Relaxed crystal structures

MgNi4O8 (R-3m), relaxed in HSE06:
{"group": "R-3m", "cell": {"a": 5.625, "c": 14.745}, "sites": [["Mg", "3a", 0, 0, 0], ["Ni", "3b", 0, 0, 0.5], ["Ni", "9d", 0.5, 0, 0.5], ["O", "6c", 0, 0, 0.2298], ["O", "18h", 0.1531, 0.8469, 0.0992]]}
